Relaxed point defects in SrAl2O4 (P21)

Each is one defect in a periodic cell, named by the atoms that it adds and removes. Nearby atoms may have rearranged, and its site needn't be the most stable one. Unless it was free, the lattice is the bulk crystal's, which may come from another functional.

One O vacancy (Al24O47Sr12), relaxed in r2SCANh:
83
Lattice="8.7406 0 -5.1442 9.0558 -8.7877 -10.2873 -7.795 0 -10.2851" pbc="T T T"
Al 7.057 -7.308 -21.617
O 5.409 -6.871 -21.195
O 7.914 -7.351 -20.076
Sr 5.332 -8.77 -19.289
Al 2.92 -5.698 -19.202
Al 8.006 -5.901 -19.09
O 11.809 -7.288 -18.317
O 3.461 -7.157 -18.324
O -1.171 -6.025 -17.535
O 7.215 -6.011 -17.543
Al 2.636 -1.515 -16.9
Sr 5.371 -4.382 -16.671
Al 3.513 -7.268 -16.572
Al 11.919 -7.32 -16.563
Al 6.747 -7.292 -16.453
Sr 0.772 -4.485 -16.468
O 13.521 -6.882 -16.013
O 5.112 -6.846 -15.983
O 2.715 -2.96 -15.908
O 10.854 -6.203 -15.752
O 2.436 -6.184 -15.732
O -0.632 -1.749 -15.07
O 7.639 -7.331 -14.939
O -1.286 -4.548 -14.914
O 7.105 -4.532 -14.903
O 5.245 -2.498 -14.811
Al 3.587 -2.895 -14.381
Sr 1.151 -0.019 -14.424
Al -1.599 -2.954 -14.262
Al 6.864 -2.909 -14.273
Al 2.566 -5.82 -14.013
Al 10.984 -5.832 -14.035
Al 7.691 -5.886 -13.949
O 0.915 -5.449 -13.577
O 9.341 -5.405 -13.609
O 3.596 -4.466 -13.624
O 3.09 -1.589 -13.337
O 11.466 -7.308 -13.192
O -1.432 -2.911 -12.511
O 6.988 -2.884 -12.523
O 6.913 -6.017 -12.399
O 0.681 -0.977 -12.113
O -2.034 -0.105 -12.058
Al 2.332 -1.463 -11.777
Al -0.954 -1.423 -11.681
Sr 5.015 -4.402 -11.557
Al 11.595 -7.323 -11.438
Al 6.422 -7.299 -11.317
Sr 0.465 -4.468 -11.307
Sr 8.866 -4.483 -11.318
O 2.404 -2.918 -10.795
O -5.474 -0.167 -10.827
O 2.935 -0.111 -10.839
O 10.518 -6.231 -10.609
O -0.824 -1.797 -9.961
O 7.586 -1.792 -9.954
O 7.317 -7.327 -9.807
O 6.785 -4.533 -9.752
O 4.92 -2.487 -9.66
Al 3.26 -2.898 -9.256
Sr 0.84 -0.048 -9.265
Al 6.536 -2.913 -9.131
Sr 4.684 0 -9.002
Al 7.379 -5.889 -8.81
O 9.033 -5.424 -8.461
O 3.287 -4.482 -8.525
O 2.751 -1.61 -8.196
O 6.666 -2.889 -7.377
O 0.354 -0.961 -6.955
O 8.778 -0.999 -6.899
O -2.356 -0.085 -6.898
O 6.075 -0.086 -6.926
Al 1.998 -1.483 -6.63
Sr 4.718 -4.405 -6.46
Al -1.281 -1.411 -6.527
Al 7.123 -1.416 -6.515
O 2.053 -2.95 -5.679
O 2.612 -0.156 -5.662
O 4.532 -2.66 -4.445
Al 2.842 -3.084 -4.094
Sr 0.516 -0.082 -4.103
Sr 4.343 -0.118 -3.856
O 2.4 -1.724 -3.046
